Relaxed structures: Fd-3m Gd2Sn2O7(110) on Pm-3m BaSnO3(110)

1 cell of Gd2Sn2O7(110) on 3 of BaSnO3(110), with [1-10] along [1-11]; the film is strained by −3.2% and −3.2% in the plane and +2.6% along its normal. The learned potential PET-MAD placed the film on the substrate, for up to three pairs of terminations. DFT then relaxed up to 6 Å on each side of the interface, with the rest of the substrate held and the rest of the film rigid, and the same atoms of each slab alone.

The interface (21 Ba, 20 Gd, 133 O and 41 Sn atoms), relaxed in r2SCAN+rVV10:
215
Lattice="4.1233 5.8312 0 -8.2465 5.8312 0 0 0 53.76" pbc="T T F"
O -6.184 4.471 6.94
O -2.061 4.47 6.94
O 2.063 4.471 6.94
Ba -4.122 5.684 7.949
Ba 0.001 5.684 7.949
Ba -4.122 11.515 7.949
O 0.001 2.621 8.092
O -4.122 8.452 8.092
O 0.001 8.452 8.092
Sn -2.06 2.974 8.189
Sn 2.063 2.974 8.189
Sn -2.06 8.805 8.189
O -6.185 7.136 9.388
O -2.061 7.136 9.388
O 2.062 7.136 9.388
O -2.065 4.23 9.76
O 2.058 4.23 9.76
O -2.065 10.061 9.76
O -0.001 0.017 11.02
Sn -6.185 5.826 11.024
O -4.124 5.848 11.02
Sn -2.062 5.826 11.024
O -0.001 5.848 11.02
Sn 2.061 5.826 11.024
Ba -0.002 2.889 11.07
Ba -4.126 8.72 11.07
Ba -0.003 8.72 11.07
O -2.062 1.458 12.492
O -6.185 4.373 12.492
O -2.062 4.373 12.492
O 2.062 4.373 12.492
O -6.185 7.289 12.492
O -2.062 7.289 12.492
Ba 0 0 13.95
O -4.123 2.916 13.95
Sn -2.062 2.916 13.95
O 0 2.916 13.95
Sn 2.062 2.916 13.95
Ba -4.123 5.831 13.95
Ba 0 5.831 13.95
O -4.123 8.747 13.95
Sn -2.062 8.747 13.95
O -2.062 1.458 15.408
O -6.185 4.373 15.408
O -2.062 4.373 15.408
O 2.062 4.373 15.408
O -6.185 7.289 15.408
O -2.062 7.289 15.408
O 0 0 16.866
Ba -4.123 2.916 16.866
Ba 0 2.916 16.866
Sn -6.185 5.831 16.866
O -4.123 5.831 16.866
Sn -2.062 5.831 16.866
O 0 5.831 16.866
Sn 2.062 5.831 16.866
Ba -4.123 8.747 16.866
O -2.062 1.458 18.324
O -6.185 4.373 18.324
O -2.062 4.373 18.324
O 2.062 4.373 18.324
O -6.185 7.289 18.324
O -2.062 7.289 18.324
Ba 0 0 19.781
O -4.123 2.916 19.781
Sn -2.062 2.916 19.781
O 0 2.916 19.781
Sn 2.062 2.916 19.781
Ba -4.123 5.831 19.781
Ba 0 5.831 19.781
O -4.123 8.747 19.781
Sn -2.062 8.747 19.781
O -2.062 1.458 21.239
O -6.185 4.373 21.239
O -2.062 4.373 21.239
O 2.062 4.373 21.239
O -6.185 7.289 21.239
O -2.062 7.289 21.239
O 0.004 0.016 22.636
Ba 0 2.878 22.647
O 0.004 5.833 22.639
Sn -6.209 5.815 22.722
Sn -2.079 5.829 22.708
Sn 2.093 5.841 22.689
O -4.136 5.874 22.711
Ba -4.099 8.741 22.688
Ba -0.017 8.723 22.665
O -2.103 4.189 23.936
O -1.983 10.05 24.014
O 2.125 4.353 24.088
O -6.207 7.21 24.27
O -2.033 7.228 24.32
O 2.018 7.218 24.262
Ba 0.039 5.692 25.38
O 0.047 2.791 25.497
Sn 2.06 2.975 25.539
Sn -1.986 2.949 25.586
Ba -4.262 5.773 25.582
O -4.176 8.513 25.634
Sn -2.173 8.861 25.711
O -0.062 8.523 25.922
Ba 3.928 5.861 26.255
O -2.089 4.707 26.487
O -6.315 4.721 26.736
O 2.032 4.211 27.069
O -1.965 2.02 27.427
O -0.049 6.043 27.834
O -2.033 7.872 27.846
Sn 0.146 8.03 27.961
Gd -2.133 5.527 28.4
O -4.018 4.138 28.477
O -4.239 6.671 28.888
Gd 1.238 4.727 29.141
O 1.254 2.507 29.621
Sn -3.207 8.217 29.582
Sn -5.231 5.123 29.714
O 3.058 5.756 29.706
O -2.892 10.133 29.652
Gd -1.056 2.098 29.848
O -1.017 4.352 29.848
O 0.764 7.585 29.814
O -1.913 7.233 30.76
O -4.244 4.269 31.287
O -6.055 6.026 31.329
O -4.261 8.522 31.294
Sn -6.26 8.03 31.502
Sn -0.093 8.035 31.565
Gd -4.256 10.941 31.574
Gd -1.904 4.98 31.8
O 0.081 1.647 31.93
O 1.813 4.158 31.885
O -2.285 2.67 32.001
O -0.012 6.167 32.197
Gd -5.229 5.121 33.437
O -0.878 8.549 33.423
Sn -1.084 2.128 33.533
Sn 1.006 5.083 33.518
O -3.104 5.823 33.518
O 2.776 5.987 33.533
O -5.566 7.549 33.474
O -3.2 10.234 33.508
O -0.749 4.104 33.578
Gd -3.228 8.037 33.612
O 0.073 1.663 35.115
O -2.261 2.675 35.117
O 1.841 4.153 35.117
O 0.094 6.015 35.116
Gd -2.126 5.084 35.402
Sn -6.248 8 35.404
Sn -0.064 7.999 35.401
Gd -4.185 10.916 35.405
O -4.344 4.153 35.688
O -6.089 6.016 35.691
O -1.989 7.494 35.688
O -4.322 8.507 35.69
Gd -1.096 2.168 37.294
O 1.282 2.666 37.293
O -1.122 4.376 37.294
Sn -5.217 5.083 37.294
Gd 0.966 5.083 37.293
O 3.056 5.793 37.293
O -3.436 6.015 37.295
O 0.651 7.502 37.294
Sn -3.156 8 37.294
O -2.876 9.987 37.293
O -4.343 4.153 38.898
O -6.091 6.015 38.898
O -1.989 7.494 38.897
O -4.322 8.506 38.898
Gd -2.123 5.085 39.187
Sn -6.248 8 39.183
Sn -0.063 8 39.185
Gd -4.188 10.915 39.184
O 0.073 1.663 39.47
O -2.261 2.676 39.472
O 1.841 4.153 39.47
O 0.096 6.016 39.473
Sn -1.094 2.169 41.075
O -0.814 4.156 41.075
Gd -5.219 5.083 41.075
Sn 0.968 5.083 41.076
O -3.128 5.793 41.075
O 2.749 6.015 41.077
O -5.533 7.502 41.075
Gd -3.158 8 41.076
O -0.78 8.498 41.075
O -3.184 10.207 41.076
O 0.096 1.651 42.628
O -2.276 2.694 42.629
O 1.854 4.136 42.627
O 0.08 6.021 42.628
Gd -2.032 5.018 42.806
Sn -0.071 8.004 42.938
Gd -4.234 10.951 43.018
Sn -6.271 8.018 43.087
O -4.287 4.198 43.267
O -6.094 6.011 43.33
O -2.01 7.415 43.273
O -4.321 8.522 43.333
O 2.945 5.872 44.712
O 0.658 7.489 44.732
Gd -1.074 2.175 44.823
O -1.293 4.495 44.764
Gd 0.966 5.067 44.818
O 1.108 2.8 44.874
Sn -5.234 4.985 44.874
Sn -3.068 8.053 44.876
O -2.923 10.025 44.998
O -3.881 6.327 45.406
O -4.345 4.055 46.441
O -1.895 7.522 46.443
Gd -2.139 5.098 46.591
Sn 0.137 7.86 46.613
O -2.103 2.761 46.885
O 0.073 5.842 46.882

The strained slab of Fd-3m Gd2Sn2O7(110) alone (20 Gd, 70 O and 20 Sn atoms), relaxed in r2SCAN+rVV10:
110
Lattice="4.1233 5.8312 0 -8.2465 5.8312 0 0 0 33.6" pbc="T T F"
O -2.156 2.769 7.16
O 0.036 5.869 7.16
Gd -2.219 5.138 7.417
Sn 0.089 7.88 7.445
O -4.394 4.067 7.623
O -1.934 7.546 7.623
O -3.96 6.369 8.589
O -2.924 10.01 9.1
Gd -1.129 2.202 9.213
O 1.075 2.809 9.175
Sn -5.247 4.992 9.197
Gd 0.913 5.09 9.213
Sn -3.091 8.042 9.197
O -1.369 4.537 9.273
O 2.925 5.875 9.277
O 0.594 7.522 9.334
O -6.113 6.03 10.716
O -4.357 8.512 10.715
O -4.303 4.209 10.793
O -2.037 7.413 10.792
Sn -6.313 8.033 10.953
Gd -4.253 10.95 11.004
Sn -0.097 8.012 11.158
Gd -2.042 5.014 11.305
O 0.068 1.647 11.432
O 1.834 4.145 11.433
O -2.292 2.676 11.464
O 0.079 6.029 11.466
O -5.586 7.519 12.948
Sn -1.092 2.14 13.017
O -0.798 4.133 13.044
Gd -5.283 5.141 12.991
Sn 0.984 5.075 13.019
O -3.167 5.809 13.045
O 2.736 6.008 13.027
Gd -3.242 8.026 12.993
O -0.822 8.524 12.991
O -3.228 10.226 12.973
O 0.057 1.662 14.606
O -2.276 2.674 14.607
O 1.826 4.152 14.607
O 0.078 6.013 14.607
Gd -2.142 5.083 14.892
Sn -6.263 7.999 14.894
Sn -0.079 7.998 14.892
Gd -4.201 10.914 14.895
O -4.36 4.151 15.179
O -6.104 6.015 15.181
O -2.005 7.492 15.179
O -4.338 8.505 15.18
Gd -1.112 2.167 16.784
O 1.266 2.665 16.784
O -1.138 4.375 16.785
Sn -5.232 5.082 16.785
Gd 0.95 5.082 16.784
O 3.041 5.792 16.784
O -3.452 6.013 16.785
O 0.636 7.501 16.784
Sn -3.172 7.998 16.784
O -2.892 9.986 16.783
O -4.359 4.152 18.389
O -6.106 6.013 18.389
O -2.004 7.493 18.388
O -4.338 8.505 18.389
Gd -2.139 5.083 18.677
Sn -6.264 7.998 18.674
Sn -0.079 7.999 18.676
Gd -4.203 10.914 18.674
O 0.057 1.661 18.961
O -2.276 2.674 18.962
O 1.825 4.151 18.961
O 0.081 6.015 18.963
Sn -1.11 2.167 20.566
O -0.83 4.154 20.565
Gd -5.235 5.082 20.566
Sn 0.952 5.082 20.566
O -3.144 5.792 20.566
O 2.733 6.013 20.567
O -5.549 7.501 20.566
Gd -3.173 7.998 20.566
O -0.795 8.496 20.566
O -3.2 10.206 20.567
O 0.08 1.65 22.118
O -2.291 2.692 22.119
O 1.838 4.135 22.117
O 0.064 6.02 22.119
Gd -2.047 5.016 22.296
Sn -0.087 8.003 22.428
Gd -4.25 10.95 22.508
Sn -6.287 8.016 22.578
O -4.303 4.197 22.758
O -6.109 6.009 22.82
O -2.026 7.414 22.763
O -4.336 8.52 22.823
O 2.93 5.871 24.203
O 0.643 7.487 24.223
Gd -1.09 2.174 24.313
O -1.309 4.493 24.254
Gd 0.951 5.065 24.309
O 1.093 2.798 24.365
Sn -5.25 4.984 24.364
Sn -3.083 8.051 24.366
O -2.938 10.024 24.489
O -3.897 6.326 24.897
O -4.361 4.053 25.931
O -1.911 7.52 25.933
Gd -2.155 5.096 26.081
Sn 0.121 7.859 26.104
O -2.119 2.76 26.375
O 0.057 5.84 26.373
